Relaxed structures from a DFT study of Al at the coincidence interface of Rh(111) with Ti-terminated TiN(111)

They can include metastable forms and reference structures, such as a clean host or a free molecule. Learned potentials proposed many of the starting structures, and made any amorphous part.

A slab (N39Rh96Ti52, net moment 10.8 μB), relaxed in r2SCAN with the first 42 atoms held:
187
Lattice="10.7495 0 0 -5.3747 9.3093 0 0 0 33.36" pbc="T T F"
N -0.822 3.368 12.535
N 2.042 4.051 12.544
N -2.903 5.515 12.544
N -0.008 6.21 12.513
N 2.861 6.926 12.535
N -2.062 8.337 12.535
N 0.837 9.066 12.544
N 9.095 0.505 12.559
N 1.25 1.18 12.559
N 4.157 1.887 12.59
N 7.029 2.67 12.59
N 4.915 4.766 12.59
N 5.756 7.637 12.559
Ti 10.742 0.004 13.714
Ti 2.906 0.68 13.732
Ti 5.868 1.401 13.734
Ti 8.7 2.19 13.732
Ti 0.792 2.842 13.739
Ti 3.639 3.526 13.734
Ti 6.594 4.394 13.734
Ti -1.244 5.057 13.727
Ti 1.609 5.716 13.727
Ti 4.495 6.453 13.732
Ti -3.324 7.202 13.739
Ti -0.388 7.858 13.727
Ti 2.509 8.586 13.739
Rh -0.04 1.537 15.825
Rh -0.008 6.21 15.833
Rh 4.056 8.519 15.825
Rh -4.039 8.576 15.825
Rh 8.003 1.464 15.874
Rh 2.625 1.646 15.874
Rh -1.332 3.81 15.857
Rh 1.386 3.95 15.861
Rh -2.662 6.133 15.861
Rh 5.472 6.212 15.874
Rh 2.733 6.264 15.857
Rh 1.253 8.548 15.861
Rh -1.425 8.557 15.857
Rh 5.28 1.582 15.988
Rh 6.731 3.795 15.988
Rh 4.089 3.945 15.988
Ti 10.741 0.005 6.5
Ti 2.886 0.721 6.504
Ti 5.779 1.438 6.508
Ti 8.673 2.153 6.504
Ti 0.819 2.868 6.503
Ti 3.713 3.585 6.508
Ti 6.606 4.3 6.508
Ti -1.249 5.016 6.503
Ti 1.647 5.734 6.503
Ti 4.54 6.449 6.504
Ti -3.317 7.165 6.503
Ti -0.423 7.883 6.503
Ti 2.472 8.599 6.503
N 4.541 0.244 7.633
N 7.434 0.962 7.633
N -0.42 1.676 7.629
N 2.475 2.39 7.633
N 5.367 3.108 7.636
N 8.26 3.824 7.633
N 0.407 4.538 7.629
N 3.3 5.255 7.633
N 6.191 5.971 7.633
N -1.664 6.688 7.629
N 1.233 7.406 7.629
N 4.125 8.121 7.629
N -3.729 8.835 7.629
Ti 9.088 0.485 8.841
Ti 1.235 1.196 8.841
Ti -0.837 3.348 8.842
Ti 2.059 4.058 8.842
Ti -2.905 5.497 8.843
Ti -0.008 6.211 8.838
Ti 2.886 6.925 8.842
Ti 5.778 7.642 8.841
Ti -2.073 8.36 8.842
Ti 0.823 9.077 8.843
Ti 4.13 1.913 8.851
Ti 7.02 2.633 8.851
Ti 4.952 4.776 8.851
N 10.742 0.004 10.095
N 2.889 0.716 10.098
N 5.783 1.44 10.106
N 8.677 2.158 10.098
N 0.825 2.866 10.093
N 3.715 3.581 10.106
N 6.603 4.301 10.106
N -1.249 5.017 10.088
N 1.646 5.733 10.088
N 4.534 6.449 10.098
N -3.321 7.162 10.093
N -0.421 7.882 10.088
N 2.472 8.604 10.093
Ti -0.411 1.68 11.343
Ti 4.117 8.126 11.343
Ti -3.729 8.825 11.343
Ti 4.551 0.238 11.36
Ti 7.446 0.971 11.359
Ti 2.477 2.375 11.359
Ti 5.367 3.108 11.387
Ti 8.26 3.836 11.36
Ti 0.413 4.539 11.351
Ti 3.289 5.249 11.36
Ti 6.177 5.977 11.359
Ti -1.665 6.681 11.351
Ti 1.228 7.411 11.351
Rh 1.329 0.796 18.114
Rh 6.672 0.759 18.148
Rh 9.39 0.765 18.114
Rh 0.009 3.123 18.119
Rh 2.682 3.154 18.148
Rh -1.328 5.418 18.137
Rh 6.751 5.411 18.148
Rh 1.34 5.463 18.137
Rh -2.689 7.741 18.119
Rh -0.032 7.752 18.137
Rh 2.659 7.769 18.119
Rh 5.386 7.762 18.114
Rh 3.984 0.775 18.155
Rh 5.368 3.108 18.191
Rh 8.081 3.075 18.154
Rh 4.04 5.473 18.155
Rh 2.666 0 20.321
Rh 5.35 0.003 20.332
Rh 8.053 0.007 20.318
Rh 10.743 0.005 20.309
Rh -1.338 2.321 20.32
Rh 1.341 2.333 20.318
Rh 4.016 2.336 20.34
Rh 6.713 2.323 20.34
Rh 8.067 4.644 20.332
Rh 0.004 4.656 20.323
Rh 2.689 4.676 20.331
Rh 5.376 4.664 20.34
Rh -1.357 6.979 20.323
Rh 1.335 6.997 20.322
Rh 4.028 7.002 20.32
Rh 6.712 6.983 20.319
Rh -0.002 1.554 22.526
Rh 2.679 1.553 22.529
Rh 5.369 1.554 22.532
Rh 8.063 1.553 22.529
Rh -1.343 3.881 22.524
Rh 1.34 3.884 22.523
Rh 4.026 3.886 22.532
Rh 6.717 3.883 22.532
Rh -2.691 6.21 22.524
Rh -0.004 6.211 22.52
Rh 2.683 6.216 22.524
Rh 5.371 6.216 22.529
Rh -4.038 8.537 22.526
Rh -1.352 8.536 22.525
Rh 1.339 8.538 22.523
Rh 4.028 8.541 22.526
Rh 1.337 0.779 24.71
Rh 4.023 0.779 24.706
Rh 6.712 0.78 24.705
Rh 9.401 0.78 24.71
Rh -0.004 3.107 24.706
Rh 2.68 3.108 24.706
Rh 5.369 3.108 24.707
Rh 8.057 3.106 24.706
Rh -1.349 5.434 24.703
Rh 1.338 5.436 24.703
Rh 4.025 5.437 24.706
Rh 6.712 5.436 24.706
Rh -2.696 7.761 24.706
Rh -0.008 7.762 24.703
Rh 2.68 7.764 24.706
Rh 5.368 7.764 24.71
Rh -0.002 0.005 26.864
Rh 2.686 0.003 26.862
Rh 5.372 0.004 26.859
Rh 8.059 0.006 26.862
Rh -1.344 2.333 26.861
Rh 1.344 2.332 26.862
Rh 4.03 2.331 26.861
Rh 6.717 2.332 26.861
Rh -2.689 4.659 26.859
Rh -0.001 4.659 26.858
Rh 2.685 4.66 26.859
Rh 5.372 4.659 26.861
Rh -1.346 6.985 26.858
Rh 1.341 6.987 26.858
Rh 4.027 6.987 26.862
Rh 6.715 6.985 26.862
